Relaxed structures from a DFT study of the Cu vacancy on Al/Cu-terminated C2/m CuAl(001)

They can include metastable forms and reference structures, such as a clean host or a free molecule. Learned potentials proposed many of the starting structures, and made any amorphous part.

A slab (Al50Cu39), relaxed in r2SCAN with the first 40 atoms held:
89
Lattice="10.164 -5.9875 0 10.164 5.9875 0 0 0 24" pbc="T T F"
Al 8.131 -4.079 6.5
Al 12.197 -4.079 6.5
Al 6.098 1.909 6.5
Al 10.164 1.909 6.5
Al 14.23 1.909 6.5
Al 4.066 -0.107 6.716
Al 8.131 -0.107 6.716
Al 12.197 -0.107 6.716
Al 16.262 -0.107 6.716
Al 10.164 5.88 6.716
Al 6.098 -2.124 6.932
Al 10.164 -2.124 6.932
Al 14.23 -2.124 6.932
Al 8.131 3.864 6.932
Al 12.197 3.864 6.932
Cu 10.164 -4.214 8.177
Cu 2.033 0.129 8.245
Cu 6.098 0.129 8.245
Cu 10.164 0.129 8.245
Cu 14.23 0.129 8.245
Cu 18.295 0.129 8.245
Cu 4.066 1.774 8.177
Cu 8.131 1.774 8.177
Cu 12.197 1.774 8.177
Cu 16.262 1.774 8.177
Al 8.131 -3.517 9.502
Al 12.197 -3.517 9.502
Cu 6.098 -2.067 9.527
Cu 10.164 -2.067 9.527
Cu 14.23 -2.068 9.527
Al 6.098 2.47 9.502
Al 10.164 2.47 9.502
Al 14.23 2.47 9.502
Cu 8.131 3.92 9.527
Cu 12.197 3.92 9.527
Al 4.066 -0.618 9.553
Al 8.131 -0.618 9.553
Al 12.197 -0.618 9.553
Al 16.262 -0.618 9.553
Al 10.164 5.37 9.553
Cu 10.175 -4.244 10.872
Cu 6.1 0.098 10.863
Cu 10.159 0.115 10.863
Cu 14.229 0.117 10.864
Cu 18.302 0.114 10.873
Cu 2.026 0.164 10.916
Cu 4.058 1.733 10.865
Cu 8.132 1.731 10.858
Cu 12.191 1.707 10.895
Cu 16.272 1.741 10.861
Al 6.069 -2.003 12.107
Al 10.099 -2.01 12.069
Al 14.314 -2.004 12.052
Al 8.132 3.982 12.094
Al 12.209 3.998 12.09
Al 8.138 -4.022 12.412
Al 12.203 -3.77 12.443
Al 6.111 1.973 12.364
Al 10.173 1.981 12.385
Al 14.219 1.985 12.373
Al 8.102 -0.052 12.59
Al 4.021 -0.007 12.621
Al 16.282 -0.036 12.585
Al 10.183 5.952 12.58
Al 12.195 -0.173 12.655
Cu 4.098 -2.136 13.885
Cu 16.196 -2.139 13.885
Cu 4.094 2.264 13.888
Cu 8.114 2.29 13.932
Cu 16.267 2.269 13.941
Cu 12.198 2.362 13.946
Cu 10.133 3.864 13.889
Cu 8.213 -2.156 13.953
Al 10.23 -3.646 14.338
Al 13.96 -1.347 14.711
Al 10.315 -1.064 14.726
Cu 2.091 1.171 14.68
Al 6.154 -1.299 14.915
Al 8.056 4.657 14.918
Al 12.2 4.734 14.92
Cu 10.072 -5.931 15.084
Cu 4.158 0.044 15.092
Cu 16.124 0.021 15.062
Cu 8.163 0.121 15.06
Cu 12.22 0.238 15.116
Al 6.098 1.497 15.101
Al 14.232 1.544 15.114
Al 10.16 1.612 15.145
Al 7.976 -4.611 15.194

A slab (Al50Cu39), relaxed in r2SCAN with the first 40 atoms held:
89
Lattice="10.164 -5.9875 0 10.164 5.9875 0 0 0 24" pbc="T T F"
Al 8.131 -4.079 6.5
Al 12.197 -4.079 6.5
Al 6.098 1.909 6.5
Al 10.164 1.909 6.5
Al 14.23 1.909 6.5
Al 4.066 -0.107 6.716
Al 8.131 -0.107 6.716
Al 12.197 -0.107 6.716
Al 16.262 -0.107 6.716
Al 10.164 5.88 6.716
Al 6.098 -2.124 6.932
Al 10.164 -2.124 6.932
Al 14.23 -2.124 6.932
Al 8.131 3.864 6.932
Al 12.197 3.864 6.932
Cu 10.164 -4.214 8.177
Cu 2.033 0.129 8.245
Cu 6.098 0.129 8.245
Cu 10.164 0.129 8.245
Cu 14.23 0.129 8.245
Cu 18.295 0.129 8.245
Cu 4.066 1.774 8.177
Cu 8.131 1.774 8.177
Cu 12.197 1.774 8.177
Cu 16.262 1.774 8.177
Al 8.131 -3.517 9.502
Al 12.197 -3.517 9.502
Cu 6.098 -2.067 9.527
Cu 10.164 -2.067 9.527
Cu 14.23 -2.068 9.527
Al 6.098 2.47 9.502
Al 10.164 2.47 9.502
Al 14.23 2.47 9.502
Cu 8.131 3.92 9.527
Cu 12.197 3.92 9.527
Al 4.066 -0.618 9.553
Al 8.131 -0.618 9.553
Al 12.197 -0.618 9.553
Al 16.262 -0.618 9.553
Al 10.164 5.37 9.553
Cu 8.143 1.733 10.846
Cu 12.185 1.733 10.845
Cu 10.164 -4.237 10.854
Cu 2.041 0.117 10.868
Cu 6.113 0.109 10.874
Cu 10.164 0.076 10.913
Cu 14.215 0.109 10.874
Cu 18.286 0.117 10.868
Cu 4.061 1.741 10.866
Cu 16.267 1.741 10.866
Al 6.098 -2.004 12.09
Al 14.229 -2.004 12.09
Al 8.129 3.978 12.095
Al 12.199 3.978 12.095
Al 10.164 -2.018 12.232
Al 8.191 -4.029 12.425
Al 12.136 -4.029 12.426
Al 6.122 2.005 12.359
Al 10.164 1.99 12.39
Al 14.206 2.005 12.359
Al 10.164 5.92 12.516
Al 4.092 -0.042 12.571
Al 8.132 -0.029 12.604
Al 12.196 -0.029 12.604
Al 16.236 -0.042 12.57
Cu 4.047 -2.124 13.903
Cu 8.126 -2.138 13.889
Cu 12.202 -2.138 13.889
Cu 16.281 -2.124 13.903
Cu 4.098 2.278 13.881
Cu 16.23 2.278 13.881
Cu 10.164 3.889 13.903
Cu 8.156 2.316 13.989
Cu 12.172 2.316 13.988
Al 10.164 -3.047 14.8
Al 2.004 -1.147 14.841
Al 18.324 -1.147 14.842
Cu 10.164 -5.617 14.933
Al 6.119 -1.291 14.893
Al 14.21 -1.291 14.892
Cu 4.119 0.091 15.071
Cu 8.164 0.073 15.066
Cu 12.165 0.073 15.066
Cu 16.209 0.091 15.071
Al 6.125 1.489 15.085
Al 10.164 1.484 15.148
Al 14.204 1.489 15.085
Al 7.991 -4.439 15.173
Al 12.338 -4.439 15.174

A slab (Al50Cu39), relaxed in r2SCAN with the first 40 atoms held:
89
Lattice="10.164 -5.9875 0 10.164 5.9875 0 0 0 24" pbc="T T F"
Al 8.131 -4.079 6.5
Al 12.197 -4.079 6.5
Al 6.098 1.909 6.5
Al 10.164 1.909 6.5
Al 14.23 1.909 6.5
Al 4.066 -0.107 6.716
Al 8.131 -0.107 6.716
Al 12.197 -0.107 6.716
Al 16.262 -0.107 6.716
Al 10.164 5.88 6.716
Al 6.098 -2.124 6.932
Al 10.164 -2.124 6.932
Al 14.23 -2.124 6.932
Al 8.131 3.864 6.932
Al 12.197 3.864 6.932
Cu 10.164 -4.214 8.177
Cu 2.033 0.129 8.245
Cu 6.098 0.129 8.245
Cu 10.164 0.129 8.245
Cu 14.23 0.129 8.245
Cu 18.295 0.129 8.245
Cu 4.066 1.774 8.177
Cu 8.131 1.774 8.177
Cu 12.197 1.774 8.177
Cu 16.262 1.774 8.177
Al 8.131 -3.517 9.502
Al 12.197 -3.517 9.502
Cu 6.098 -2.067 9.527
Cu 10.164 -2.067 9.527
Cu 14.23 -2.068 9.527
Al 6.098 2.47 9.502
Al 10.164 2.47 9.502
Al 14.23 2.47 9.502
Cu 8.131 3.92 9.527
Cu 12.197 3.92 9.527
Al 4.066 -0.618 9.553
Al 8.131 -0.618 9.553
Al 12.197 -0.618 9.553
Al 16.262 -0.618 9.553
Al 10.164 5.37 9.553
Cu 4.056 1.695 10.848
Cu 8.128 1.734 10.849
Cu 12.203 1.741 10.848
Cu 16.257 1.732 10.849
Cu 10.181 -4.232 10.871
Cu 2.023 0.114 10.876
Cu 6.101 0.103 10.875
Cu 10.158 0.11 10.877
Cu 14.224 0.067 10.902
Cu 18.311 0.124 10.866
Al 14.275 -2.137 12.096
Al 6.063 -2.019 12.095
Al 10.135 -2.008 12.12
Al 8.148 3.982 12.101
Al 12.239 3.979 12.09
Al 8.139 -3.965 12.376
Al 12.222 -3.979 12.413
Al 14.237 1.899 12.448
Al 6.088 2.011 12.355
Al 10.154 2.027 12.361
Al 8.109 -0.01 12.598
Al 12.091 -0.042 12.565
Al 16.391 -0.022 12.59
Al 10.172 5.976 12.587
Al 4.068 0.026 12.667
Cu 14.249 -0.436 13.824
Cu 4.07 -2.137 13.867
Cu 8.17 -2.105 13.908
Cu 16.183 -2.114 13.882
Cu 10.12 3.883 13.889
Cu 10.262 -3.626 14.05
Cu 8.062 2.334 14
Cu 12.165 2.345 13.962
Cu 16.294 2.357 14
Al 12.575 -2.149 14.357
Al 6.112 -1.247 14.898
Al 10.163 -1.147 14.859
Al 12.185 4.683 14.908
Al 8.067 4.752 14.881
Al 5.915 1.542 15.003
Cu 10.156 -5.887 15.055
Al 12.295 -4.62 15.136
Al 8.157 -4.475 15.094
Cu 4.077 0.027 15.128
Cu 8.091 0.152 15.072
Cu 12.195 0.188 15.07
Cu 16.252 0.167 15.084
Al 10.128 1.56 15.102
Al 14.227 1.654 15.225

A slab (Al50Cu39), relaxed in r2SCAN with the first 40 atoms held:
89
Lattice="10.164 -5.9875 0 10.164 5.9875 0 0 0 24" pbc="T T F"
Al 8.131 -4.079 6.5
Al 12.197 -4.079 6.5
Al 6.098 1.909 6.5
Al 10.164 1.909 6.5
Al 14.23 1.909 6.5
Al 4.066 -0.107 6.716
Al 8.131 -0.107 6.716
Al 12.197 -0.107 6.716
Al 16.262 -0.107 6.716
Al 10.164 5.88 6.716
Al 6.098 -2.124 6.932
Al 10.164 -2.124 6.932
Al 14.23 -2.124 6.932
Al 8.131 3.864 6.932
Al 12.197 3.864 6.932
Cu 10.164 -4.214 8.177
Cu 2.033 0.129 8.245
Cu 6.098 0.129 8.245
Cu 10.164 0.129 8.245
Cu 14.23 0.129 8.245
Cu 18.295 0.129 8.245
Cu 4.066 1.774 8.177
Cu 8.131 1.774 8.177
Cu 12.197 1.774 8.177
Cu 16.262 1.774 8.177
Al 8.131 -3.517 9.502
Al 12.197 -3.517 9.502
Cu 6.098 -2.067 9.527
Cu 10.164 -2.067 9.527
Cu 14.23 -2.068 9.527
Al 6.098 2.47 9.502
Al 10.164 2.47 9.502
Al 14.23 2.47 9.502
Cu 8.131 3.92 9.527
Cu 12.197 3.92 9.527
Al 4.066 -0.618 9.553
Al 8.131 -0.618 9.553
Al 12.197 -0.618 9.553
Al 16.262 -0.618 9.553
Al 10.164 5.37 9.553
Cu 4.063 1.708 10.831
Cu 10.174 -4.238 10.873
Cu 6.111 0.111 10.863
Cu 10.17 0.129 10.865
Cu 14.225 0.082 10.91
Cu 18.288 0.119 10.869
Cu 2.025 0.155 10.906
Cu 8.135 1.746 10.861
Cu 12.217 1.712 10.882
Cu 16.233 1.733 10.851
Al 14.302 -2.11 12.034
Al 10.09 -2.008 12.046
Al 6.077 -2.019 12.092
Al 8.153 3.982 12.096
Al 12.206 3.977 12.085
Al 8.085 -3.966 12.364
Al 6.083 1.948 12.42
Al 10.204 2.011 12.382
Al 12.252 -3.879 12.517
Al 4.059 -0.057 12.519
Al 14.21 1.905 12.487
Al 12.108 -0.171 12.632
Al 8.132 -0.022 12.579
Al 16.356 -0.019 12.601
Al 10.156 5.966 12.568
Cu 10.129 -3.711 13.848
Cu 4.074 -2.082 13.899
Cu 8.163 -2.096 13.899
Cu 16.239 -2.129 13.905
Cu 14.227 -0.582 13.931
Cu 8.17 2.3 13.933
Cu 10.157 3.896 13.888
Cu 6.098 -3.587 14.045
Cu 12.201 2.435 14.055
Al 14.062 -3.032 14.625
Al 10.393 -1.335 14.711
Al 2.051 -1.081 14.805
Al 6.091 -1.095 14.812
Cu 4.046 0.411 14.926
Al 8.096 4.726 14.895
Cu 10.095 -5.883 15.069
Al 8.115 -4.467 15.088
Cu 8.217 0.092 15.061
Cu 12.243 0.187 15.076
Cu 16.254 0.158 15.083
Al 10.203 1.486 15.102
Al 6.203 1.583 15.162
Al 14.236 1.626 15.233
Al 11.987 -4.388 15.254

A slab (Al50Cu39), relaxed in r2SCAN with the first 40 atoms held:
89
Lattice="10.164 -5.9875 0 10.164 5.9875 0 0 0 24" pbc="T T F"
Al 8.131 -4.079 6.5
Al 12.197 -4.079 6.5
Al 6.098 1.909 6.5
Al 10.164 1.909 6.5
Al 14.23 1.909 6.5
Al 4.066 -0.107 6.716
Al 8.131 -0.107 6.716
Al 12.197 -0.107 6.716
Al 16.262 -0.107 6.716
Al 10.164 5.88 6.716
Al 6.098 -2.124 6.932
Al 10.164 -2.124 6.932
Al 14.23 -2.124 6.932
Al 8.131 3.864 6.932
Al 12.197 3.864 6.932
Cu 10.164 -4.214 8.177
Cu 2.033 0.129 8.245
Cu 6.098 0.129 8.245
Cu 10.164 0.129 8.245
Cu 14.23 0.129 8.245
Cu 18.295 0.129 8.245
Cu 4.066 1.774 8.177
Cu 8.131 1.774 8.177
Cu 12.197 1.774 8.177
Cu 16.262 1.774 8.177
Al 8.131 -3.517 9.502
Al 12.197 -3.517 9.502
Cu 6.098 -2.067 9.527
Cu 10.164 -2.067 9.527
Cu 14.23 -2.068 9.527
Al 6.098 2.47 9.502
Al 10.164 2.47 9.502
Al 14.23 2.47 9.502
Cu 8.131 3.92 9.527
Cu 12.197 3.92 9.527
Al 4.066 -0.618 9.553
Al 8.131 -0.618 9.553
Al 12.197 -0.618 9.553
Al 16.262 -0.618 9.553
Al 10.164 5.37 9.553
Cu 10.164 -4.255 10.858
Cu 2.032 0.106 10.875
Cu 6.094 0.111 10.87
Cu 10.164 0.074 10.889
Cu 14.234 0.111 10.87
Cu 18.296 0.106 10.875
Cu 4.058 1.743 10.862
Cu 8.129 1.733 10.851
Cu 12.199 1.733 10.851
Cu 16.27 1.743 10.862
Al 6.078 -1.996 12.109
Al 14.25 -1.996 12.109
Al 8.156 3.983 12.105
Al 12.172 3.983 12.105
Al 10.164 -2.058 12.208
Al 8.155 -3.963 12.342
Al 12.173 -3.963 12.342
Al 6.096 2 12.371
Al 10.164 1.98 12.36
Al 14.233 2 12.371
Al 4.061 -0.023 12.591
Al 8.129 -0.037 12.579
Al 12.199 -0.038 12.579
Al 16.267 -0.023 12.591
Al 10.163 -5.947 12.675
Cu 4.054 -2.125 13.902
Cu 8.136 -2.122 13.883
Cu 12.192 -2.122 13.883
Cu 16.274 -2.125 13.902
Cu 10.164 3.841 13.891
Cu 4.027 2.308 13.972
Cu 8.126 2.288 13.957
Cu 12.203 2.288 13.957
Cu 16.301 2.308 13.973
Al 10.164 -1.355 14.925
Al 6.079 -1.231 14.867
Al 14.249 -1.231 14.866
Al 8.141 4.741 14.895
Al 12.187 4.74 14.896
Al 8.333 -4.411 14.989
Al 11.996 -4.412 14.989
Cu 10.164 -5.927 15.136
Cu 4.019 0.132 15.065
Cu 8.128 0.091 15.071
Cu 12.2 0.091 15.071
Cu 16.31 0.132 15.065
Al 6.074 1.507 15.094
Al 10.164 1.462 15.075
Al 14.254 1.507 15.094

A slab (Al50Cu39), relaxed in r2SCAN with the first 40 atoms held:
89
Lattice="10.164 -5.9875 0 10.164 5.9875 0 0 0 24" pbc="T T F"
Al 8.131 -4.079 6.5
Al 12.197 -4.079 6.5
Al 6.098 1.909 6.5
Al 10.164 1.909 6.5
Al 14.23 1.909 6.5
Al 4.066 -0.107 6.716
Al 8.131 -0.107 6.716
Al 12.197 -0.107 6.716
Al 16.262 -0.107 6.716
Al 10.164 5.88 6.716
Al 6.098 -2.124 6.932
Al 10.164 -2.124 6.932
Al 14.23 -2.124 6.932
Al 8.131 3.864 6.932
Al 12.197 3.864 6.932
Cu 10.164 -4.214 8.177
Cu 2.033 0.129 8.245
Cu 6.098 0.129 8.245
Cu 10.164 0.129 8.245
Cu 14.23 0.129 8.245
Cu 18.295 0.129 8.245
Cu 4.066 1.774 8.177
Cu 8.131 1.774 8.177
Cu 12.197 1.774 8.177
Cu 16.262 1.774 8.177
Al 8.131 -3.517 9.502
Al 12.197 -3.517 9.502
Cu 6.098 -2.067 9.527
Cu 10.164 -2.067 9.527
Cu 14.23 -2.068 9.527
Al 6.098 2.47 9.502
Al 10.164 2.47 9.502
Al 14.23 2.47 9.502
Cu 8.131 3.92 9.527
Cu 12.197 3.92 9.527
Al 4.066 -0.618 9.553
Al 8.131 -0.618 9.553
Al 12.197 -0.618 9.553
Al 16.262 -0.618 9.553
Al 10.164 5.37 9.553
Cu 10.171 -4.245 10.862
Cu 2.033 0.106 10.876
Cu 6.098 0.106 10.875
Cu 10.159 0.111 10.87
Cu 14.23 0.073 10.889
Cu 18.3 0.111 10.87
Cu 4.066 1.732 10.858
Cu 8.124 1.743 10.862
Cu 12.195 1.733 10.851
Cu 16.264 1.733 10.851
Al 6.074 -2.005 12.105
Al 10.144 -1.996 12.109
Al 8.151 3.991 12.109
Al 12.222 3.983 12.105
Al 14.23 -2.059 12.208
Al 12.221 -3.964 12.343
Al 6.074 2.024 12.343
Al 8.134 -3.988 12.371
Al 10.161 2 12.371
Al 14.23 1.98 12.36
Al 8.127 -0.023 12.591
Al 12.195 -0.038 12.579
Al 16.265 -0.037 12.579
Al 10.168 5.965 12.591
Al 4.066 0.04 12.676
Cu 4.066 -2.146 13.892
Cu 8.12 -2.125 13.903
Cu 12.202 -2.122 13.883
Cu 16.257 -2.122 13.883
Cu 10.175 3.863 13.903
Cu 10.202 -3.679 13.973
Cu 8.093 2.308 13.973
Cu 12.191 2.288 13.957
Cu 16.268 2.288 13.957
Al 14.23 -1.354 14.925
Al 6.089 -1.246 14.894
Al 10.145 -1.231 14.866
Al 12.207 4.742 14.894
Al 8.15 4.756 14.866
Al 12.398 -4.412 14.99
Al 5.897 1.576 14.989
Cu 10.211 -5.855 15.065
Al 8.156 -4.481 15.094
Cu 4.066 0.061 15.137
Cu 8.084 0.132 15.066
Cu 12.194 0.091 15.071
Cu 16.266 0.091 15.071
Al 10.14 1.507 15.094
Al 14.23 1.462 15.074
